Relaxed crystal structures

Ba2CuUO6 (I4/m), relaxed in r2SCAN+U:
{"group": "I4/m", "cell": {"a": 5.756, "c": 8.982}, "sites": [["Ba", "4d", 0, 0.5, 0.25], ["Cu", "2a", 0, 0, 0], ["U", "2b", 0, 0, 0.5], ["O", "4e", 0, 0, 0.2745], ["O", "8h", 0.2201, 0.2641, 0]]}

CuUO4 (P21/c), relaxed in r2SCAN+U:
{"group": "P2_1/n", "cell": {"a": 5.446, "b": 4.981, "c": 6.609, "beta": 118.47}, "sites": [["U", "2a", 0, 0, 0], ["Cu", "2d", 0, 0, 0.5], ["O", "4e", 0.1709, 0.1801, 0.3405], ["O", "4e", 0.2378, 0.205, 0.9243]]}

KURuO6 (F-43m), relaxed in r2SCAN+U:
{"group": "F-43m", "cell": {"a": 8.023}, "sites": [["K", "4c", 0.25, 0.25, 0.25], ["Ru", "4a", 0, 0, 0], ["U", "4b", 0.5, 0.5, 0.5], ["O", "24f", 0.2415, 0, 0]]}

Na2UTcO6 (P21/c), relaxed in r2SCAN+U:
{"group": "P2_1/n", "cell": {"a": 5.553, "b": 5.659, "c": 7.928, "beta": 89.77}, "sites": [["Na", "4e", 0.9914, 0.0362, 0.2498], ["Tc", "2c", 0, 0.5, 0], ["U", "2b", 0.5, 0, 0], ["O", "4e", 0.0856, 0.4764, 0.2443], ["O", "4e", 0.7113, 0.2976, 0.0442], ["O", "4e", 0.1998, 0.2127, 0.9555]]}

UIrO6 (R-3), relaxed in r2SCAN+U:
{"group": "R-3", "cell": {"a": 5.385, "c": 13.722}, "sites": [["Ir", "3a", 0, 0, 0], ["U", "3b", 0, 0, 0.5], ["O", "18f", 0.2439, 0.3178, 0.0798]]}

K2UReO6 (Fm-3m), relaxed in r2SCAN+U:
{"group": "Fm-3m", "cell": {"a": 8.232}, "sites": [["K", "8c", 0.25, 0.25, 0.25], ["Re", "4a", 0, 0, 0], ["U", "4b", 0.5, 0.5, 0.5], ["O", "24e", 0.2371, 0, 0]]}

KUOsO6 (F-43m), relaxed in r2SCAN+U:
{"group": "F-43m", "cell": {"a": 8.048}, "sites": [["K", "4c", 0.25, 0.25, 0.25], ["Os", "4a", 0, 0, 0], ["U", "4b", 0.5, 0.5, 0.5], ["O", "24f", 0.2408, 0, 0]]}

NaUOsO6 (Pc), relaxed in r2SCAN+U:
{"group": "Pn", "cell": {"a": 5.511, "b": 5.595, "c": 7.872, "beta": 89.86}, "sites": [["Na", "2a", 0.992, 0.7882, 0.25], ["Os", "2a", -0.002, 0.2482, 0.0007], ["U", "2a", 0.498, 0.7426, 0.001], ["O", "2a", 0.0621, 0.2334, 0.2417], ["O", "2a", 0.9212, 0.263, 0.7607], ["O", "2a", 0.721, 0.0396, 0.0315], ["O", "2a", 0.2819, 0.4437, 0.9594], ["O", "2a", 0.2017, 0.9691, 0.9705], ["O", "2a", 0.8026, 0.5291, 0.0422]]}

LiUOsO6 (R3), relaxed in r2SCAN+U:
{"group": "R3", "cell": {"a": 5.305, "c": 13.738}, "sites": [["Li", "3a", 0, 0, 0.215], ["Os", "3a", 0, 0, 0.0012], ["U", "3a", 0, 0, 0.5026], ["O", "9b", 0.2599, 0.3112, 0.0873], ["O", "9b", 0.7131, 0.685, 0.9212]]}

LiUOsO6 (P-31c), relaxed in r2SCAN+U:
{"group": "P-31c", "cell": {"a": 5.058, "c": 9.345}, "sites": [["U", "2b", 0, 0, 0], ["Li", "2c", "1/3", "2/3", 0.25], ["Os", "2d", "2/3", "1/3", 0.25], ["O", "12i", 0.3484, 0.0232, 0.1309]]}

LiUOsO6 (P-31c), relaxed in r2SCAN+U:
{"group": "P-31c", "cell": {"a": 5.147, "c": 8.967}, "sites": [["Os", "2b", 0, 0, 0], ["Li", "2c", "1/3", "2/3", 0.25], ["U", "2d", "2/3", "1/3", 0.25], ["O", "12i", 0.3154, 0.0055, 0.1234]]}

LiURuO6 (P-31c), relaxed in r2SCAN+U:
{"group": "P-31c", "cell": {"a": 5.038, "c": 9.312}, "sites": [["U", "2b", 0, 0, 0], ["Li", "2c", "1/3", "2/3", 0.25], ["Ru", "2d", "2/3", "1/3", 0.25], ["O", "12i", 0.3478, 0.0226, 0.1307]]}

Rb2UTcO6 (Fm-3m), relaxed in r2SCAN+U:
{"group": "Fm-3m", "cell": {"a": 8.271}, "sites": [["Rb", "8c", 0.25, 0.25, 0.25], ["Tc", "4a", 0, 0, 0], ["U", "4b", 0.5, 0.5, 0.5], ["O", "24e", 0.2452, 0, 0]]}

K2UTcO6 (Fm-3m), relaxed in HSE06:
{"group": "Fm-3m", "cell": {"a": 8.152}, "sites": [["K", "8c", 0.25, 0.25, 0.25], ["Tc", "4a", 0, 0, 0], ["U", "4b", 0.5, 0.5, 0.5], ["O", "24e", 0.2464, 0, 0]]}

NaUOsO6 (P21), relaxed in r2SCAN+U:
{"group": "P2_1", "cell": {"a": 5.511, "b": 5.589, "c": 7.88, "beta": 89.83}, "sites": [["Na", "2a", 0.7464, 0.036, 0], ["Os", "2a", 0.7516, 0.5044, 0.7551], ["U", "2a", 0.2517, 0.0051, 0.7371], ["O", "2a", 0.8199, 0.4904, 0.9981], ["O", "2a", 0.6804, 0.5161, 0.5184], ["O", "2a", 0.4725, 0.2975, 0.7967], ["O", "2a", 0.0341, 0.7023, 0.7265], ["O", "2a", 0.9478, 0.2212, 0.7264], ["O", "2a", 0.5474, 0.7813, 0.7961]]}

AgUOsO6 (P21), relaxed in r2SCAN+U:
{"group": "P2_1", "cell": {"a": 5.555, "b": 5.625, "c": 7.921, "beta": 89.9}, "sites": [["Ag", "2a", 0.7491, 0.026, -0.0011], ["Os", "2a", 0.7514, 0.5159, 0.7467], ["U", "2a", 0.2488, 0.0162, 0.7427], ["O", "2a", 0.8168, 0.5045, 0.9918], ["O", "2a", 0.685, 0.5256, 0.512], ["O", "2a", 0.4758, 0.3093, 0.7879], ["O", "2a", 0.0244, 0.7229, 0.7226], ["O", "2a", 0.954, 0.2412, 0.7218], ["O", "2a", 0.5438, 0.7882, 0.7879]]}
